Relaxed structures from a DFT study of the 180° domain wall on (10-10) in wurtzite Zn0.833Mg0.167O

They can include metastable forms and reference structures, such as a clean host or a free molecule. Learned potentials proposed many of the starting structures, and made any amorphous part.

The alloy with the wall at one place (Mg18O108Zn90), relaxed in r2SCAN+rVV10:
216
Lattice="10.3565 0 0 0 9.6953 0 -0.0056 1.6221 25.3126" pbc="T T T"
O 2.925 2.333 0.985
Zn 4.949 2.33 1.003
O 8.106 2.328 0.982
Zn 10.137 2.338 0.997
O 2.933 5.564 0.975
Zn 4.962 5.563 1.002
O 8.1 5.567 0.974
Zn 10.131 5.563 1.007
O 2.89 8.795 0.974
Zn 4.92 8.802 1.004
O 8.154 8.801 0.987
Mg 10.148 8.786 0.981
O 0.343 0.712 1.909
Zn 2.321 0.722 1.903
O 5.557 0.712 1.901
Mg 7.521 0.707 1.882
O 0.365 3.95 1.915
O 5.544 3.947 1.914
Zn 2.346 3.96 1.9
Zn 7.528 3.954 1.893
O 0.364 7.177 1.911
Zn 2.339 7.162 1.908
O 5.542 7.188 1.903
Zn 7.523 7.188 1.882
O 2.938 0.726 3.772
Zn 4.907 0.716 3.761
O 8.107 0.734 3.756
Zn 10.078 0.723 3.782
O 2.941 3.941 3.777
O 8.116 3.942 3.776
Zn 4.91 3.952 3.781
Zn 10.085 3.952 3.782
O 2.949 7.185 3.777
Zn 4.923 7.187 3.773
O 8.127 7.185 3.764
Zn 10.101 7.177 3.777
O 0.361 2.335 4.707
Mg 2.327 2.333 4.703
O 5.537 2.331 4.704
Mg 7.505 2.333 4.705
O 0.36 5.564 4.708
Zn 2.34 5.561 4.701
O 5.535 5.569 4.704
Zn 7.512 5.57 4.69
O 0.351 8.8 4.708
Zn 2.329 8.804 4.709
O 5.537 8.803 4.696
Zn 7.515 8.806 4.684
O 2.938 2.33 6.562
Zn 4.914 2.33 6.576
O 8.118 2.338 6.561
Zn 10.091 2.336 6.575
O 2.941 5.572 6.573
Zn 4.916 5.562 6.574
O 8.12 5.567 6.564
Zn 10.093 5.572 6.575
O 2.966 8.793 6.571
Mg 4.933 8.812 6.553
O 8.098 8.799 6.569
Zn 10.074 8.792 6.573
O 0.352 0.715 7.5
Zn 2.329 0.712 7.503
O 5.522 0.715 7.511
Zn 7.499 0.737 7.506
Zn 2.338 3.946 7.499
O 5.535 3.95 7.505
Zn 7.511 3.95 7.503
O 0.358 3.952 7.502
O 0.37 7.186 7.498
Mg 2.334 7.188 7.495
O 5.512 7.194 7.498
Zn 7.489 7.17 7.505
O 2.954 0.717 9.37
Mg 4.92 0.727 9.374
O 8.109 0.719 9.372
Zn 10.086 0.73 9.362
O 2.946 3.957 9.368
Zn 4.922 3.96 9.376
O 8.13 3.954 9.365
Zn 10.105 3.953 9.369
O 2.94 7.189 9.358
Zn 4.917 7.193 9.381
O 8.116 7.189 9.367
Zn 10.088 7.177 9.355
O 0.354 2.336 10.303
Zn 2.328 2.337 10.294
O 5.533 2.338 10.297
Zn 7.507 2.347 10.299
O 0.361 5.571 10.298
Zn 2.336 5.577 10.302
O 5.536 5.575 10.306
Zn 7.514 5.565 10.296
O 0.334 8.801 10.301
Zn 2.313 8.796 10.299
O 5.555 8.814 10.292
Mg 7.52 8.8 10.304
O 2.945 2.33 12.162
O 8.123 2.329 12.166
Zn 10.096 2.329 12.174
Zn 4.921 2.35 12.163
O 2.944 5.573 12.17
Zn 4.917 5.578 12.176
O 8.124 5.572 12.164
Zn 10.099 5.561 12.162
O 2.941 8.804 12.162
Zn 4.917 8.781 12.152
O 8.108 8.79 12.169
Zn 10.081 8.814 12.178
O 0.355 3.949 13.099
Zn 2.33 3.946 13.085
O 5.541 3.958 13.097
Zn 7.513 3.951 13.082
O 0.339 7.185 13.102
Zn 2.316 7.193 13.088
O 5.559 7.185 13.099
Mg 7.525 7.176 13.106
O 0.381 10.416 13.1
Mg 2.344 10.416 13.091
O 5.514 10.414 13.095
Zn 7.494 10.411 13.095
Zn 4.921 3.944 14.965
O 2.947 3.954 14.955
O 8.13 3.963 14.957
Zn 10.107 3.96 14.979
O 2.94 7.192 14.958
Zn 4.914 7.207 14.961
O 8.119 7.186 14.968
Zn 10.094 7.171 14.987
O 2.946 10.411 14.954
Zn 4.923 10.409 14.984
O 8.123 10.413 14.961
Zn 10.098 10.427 14.963
O 0.344 2.339 15.885
Zn 2.378 2.335 15.871
O 5.515 2.336 15.886
Zn 7.546 2.343 15.864
O 0.384 5.568 15.88
Mg 2.378 5.57 15.877
O 5.479 5.574 15.888
Zn 7.523 5.571 15.873
O 0.308 8.804 15.901
Zn 2.347 8.806 15.871
O 5.557 8.8 15.88
Mg 7.555 8.8 15.9
Zn 0.389 2.336 17.848
O 2.419 2.34 17.836
Zn 5.565 2.346 17.849
O 7.592 2.331 17.828
Zn 0.404 5.571 17.848
O 2.436 5.571 17.831
O 7.581 5.581 17.833
O 2.413 8.801 17.835
Zn 5.583 8.797 17.846
O 7.615 8.801 17.848
Zn 5.554 5.569 17.851
Zn 0.392 8.805 17.873
Zn 8.179 3.956 18.716
Zn 3.018 7.184 18.745
Zn 3.017 10.418 18.742
Zn 3.006 3.958 18.76
O 4.983 3.953 18.776
O 10.162 3.958 18.759
O 4.999 7.191 18.779
Mg 8.184 7.184 18.756
O 10.15 7.178 18.766
O 4.996 10.416 18.767
Mg 8.175 10.421 18.751
O 10.14 10.424 18.768
Mg 0.405 3.955 20.626
O 2.368 3.952 20.623
Zn 5.624 3.954 20.644
O 7.598 3.954 20.616
Zn 0.444 7.183 20.634
O 2.418 7.184 20.628
Mg 5.593 7.187 20.648
O 7.556 7.187 20.617
Zn 0.426 10.42 20.635
O 2.398 10.422 20.616
O 7.576 10.418 20.62
Zn 5.605 10.419 20.651
Zn 3.018 2.347 21.539
O 10.162 2.344 21.549
O 10.161 8.797 21.547
O 4.988 2.343 21.564
Zn 8.19 2.329 21.559
Zn 3.018 5.547 21.554
O 4.99 5.568 21.559
Zn 8.195 5.584 21.55
O 10.169 5.569 21.553
Zn 3.017 8.817 21.552
O 4.989 8.801 21.565
Zn 8.183 8.8 21.552
Zn 0.405 2.332 23.423
O 2.386 2.342 23.407
Zn 5.588 2.338 23.445
O 7.565 2.336 23.427
Zn 0.421 5.573 23.43
O 2.396 5.577 23.423
Zn 5.599 5.557 23.435
O 7.573 5.577 23.419
Zn 0.422 8.803 23.419
O 2.396 8.79 23.418
Zn 5.599 8.816 23.441
O 7.575 8.798 23.425
Zn 2.96 3.952 24.33
Zn 8.152 3.961 24.33
O 10.183 3.954 24.343
Mg 3 7.185 24.335
O 4.999 7.186 24.342
Mg 8.17 7.185 24.337
O 10.169 7.188 24.345
Zn 2.958 10.419 24.316
Zn 8.164 10.413 24.332
O 10.198 10.413 24.342
O 4.992 3.953 24.353
O 4.985 10.421 24.354
